Relaxed structures: Ca2Pt7ZnP3

One point defect at a time was put into Ca2Pt7ZnP3: P vacancy (4-fold site); Pt vacancy (site 1 of 4). The perfect cell has 26 atoms. Its lattice was held, and the atoms relaxed.

A neutral P vacancy (4-fold site) in Ca2Pt7ZnP3 (I-4m2), 26-atom cell, relaxed in r2SCAN:
{"group": "C222", "cell": {"a": 5.684, "b": 26.812, "c": 5.684}, "sites": [["Ca", "8l", 0.2491, 0.0834, 0.2522], ["P", "2d", 0, 0, 0.5], ["P", "8l", 0.2462, 0.374, 0.7555], ["Pt", "4g", 0, 0.1752, 0], ["Pt", "4g", 0, 0.3222, 0], ["Pt", "4h", 0, 0.1732, 0.5], ["Pt", "4h", 0, 0.3264, 0.5], ["Pt", "4k", 0.25, 0.25, 0.7407], ["Pt", "8l", 0.2381, 0.4617, 0.7646], ["Zn", "4k", 0.25, 0.25, 0.253]]}

A neutral P vacancy (4-fold site) in Ca2Pt7ZnP3 (I-4m2), 26-atom cell, relaxed in PBEsol:
{"group": "C222", "cell": {"a": 5.651, "b": 26.67, "c": 5.651}, "sites": [["Ca", "8l", 0.248, 0.4166, 0.2469], ["P", "2b", 0, 0.5, 0], ["P", "8l", 0.2455, 0.1249, 0.7439], ["Pt", "4g", 0, 0.1735, 0], ["Pt", "4g", 0, 0.3271, 0], ["Pt", "4h", 0, 0.1774, 0.5], ["Pt", "4h", 0, 0.3249, 0.5], ["Pt", "4k", 0.25, 0.25, 0.7597], ["Pt", "8l", 0.232, 0.0362, 0.7295], ["Zn", "4k", 0.25, 0.25, 0.2478]]}

A neutral Pt vacancy (site 1 of 4) in Ca2Pt7ZnP3 (I-4m2), 26-atom cell, relaxed in r2SCAN:
{"group": "C222", "cell": {"a": 5.684, "b": 26.812, "c": 5.684}, "sites": [["Ca", "4g", 0, 0.3354, 0], ["Ca", "4h", 0, 0.1645, 0.5], ["P", "4g", 0, 0.1193, 0], ["P", "4h", 0, 0.3801, 0.5], ["P", "4k", 0.25, 0.25, 0.7482], ["Pt", "2c", 0, 0.5, 0.5], ["Pt", "4g", 0, 0.2055, 0], ["Pt", "4h", 0, 0.2954, 0.5], ["Pt", "8l", 0.2483, 0.0708, 0.7518], ["Pt", "8l", 0.2498, 0.4275, 0.2501], ["Zn", "2b", 0, 0.5, 0], ["Zn", "2d", 0, 0, 0.5]]}

A neutral Pt vacancy (site 1 of 4) in Ca2Pt7ZnP3 (I-4m2), 26-atom cell, relaxed in PBEsol:
{"group": "C222", "cell": {"a": 5.651, "b": 26.67, "c": 5.651}, "sites": [["Ca", "4g", 0, 0.3357, 0], ["Ca", "4h", 0, 0.1642, 0.5], ["P", "4g", 0, 0.1196, 0], ["P", "4h", 0, 0.3798, 0.5], ["P", "4k", 0.25, 0.25, 0.7484], ["Pt", "2c", 0, 0.5, 0.5], ["Pt", "4g", 0, 0.2061, 0], ["Pt", "4h", 0, 0.2947, 0.5], ["Pt", "8l", 0.2487, 0.0708, 0.7515], ["Pt", "8l", 0.2498, 0.4278, 0.2501], ["Zn", "2b", 0, 0.5, 0], ["Zn", "2d", 0, 0, 0.5]]}
